Relaxed point defects in CuNiAl (P-3m1)

Each is one defect in a periodic cell, named by the atoms that it adds and removes. Nearby atoms may have rearranged, and its site needn't be the most stable one. Unless it was free, the lattice is the bulk crystal's, which may come from another functional.

One interstitial He atom (Al18Cu18HeNi18), relaxed in r2SCAN with the lattice free:
55
Lattice="6.0938 3.5179 -4.8677 0.1495 7.0426 5.0738 12.4168 7.1673 5.2793" pbc="T T T"
Al 6.167 5.882 -1.302
Ni 4.102 4.698 -0.889
Ni 6.211 8.248 -0.826
Ni 10.311 8.239 -0.751
Cu 4.232 7.018 0.127
Cu 8.252 7.15 0.164
Ni 6.281 5.854 1.139
Ni 12.436 9.454 1.206
Ni 8.331 9.405 1.281
Al 8.327 11.748 1.332
Al 4.184 4.722 1.576
Al 6.263 8.22 1.643
Al 10.386 8.24 1.711
Al 12.438 11.798 1.782
Al 16.508 11.849 1.848
Cu 2.107 3.632 2.492
Cu 4.253 7.043 2.606
Cu 6.251 10.549 2.613
Cu 8.306 7.141 2.703
Cu 10.456 10.545 2.697
Cu 14.482 10.697 2.812
Cu 16.595 14.158 2.909
He 8.357 11.765 3.204
Al 2.189 5.887 3.597
Al 6.272 5.887 3.647
Al 4.282 9.413 3.613
Al 8.341 9.418 3.772
Al 12.449 9.488 3.803
Al 10.413 12.952 3.762
Ni 2.257 8.244 3.911
Al 14.491 13.024 3.853
Ni 6.282 8.222 4.184
Ni 10.412 8.273 4.247
Ni 12.455 11.828 4.322
Ni 14.587 15.361 4.567
Ni 8.383 11.78 4.912
Cu 0.222 7.069 5.017
Cu 4.248 7.062 5.093
Cu 6.276 10.563 5.142
Cu 8.357 7.174 5.2
Cu 10.481 10.59 5.238
Cu 14.496 10.684 5.298
Cu 12.484 14.147 5.315
Ni 4.275 9.408 6.143
Ni 8.374 9.531 6.213
Ni 10.393 12.94 6.19
Ni 14.57 13.06 6.279
Ni 16.67 16.563 6.284
Ni 12.473 9.53 6.354
Al 12.493 11.892 6.785
Al 14.638 15.391 6.876
Al 8.429 11.807 7.105
Cu 6.318 10.588 7.67
Cu 12.592 14.21 7.81
Al 10.507 13.006 8.714
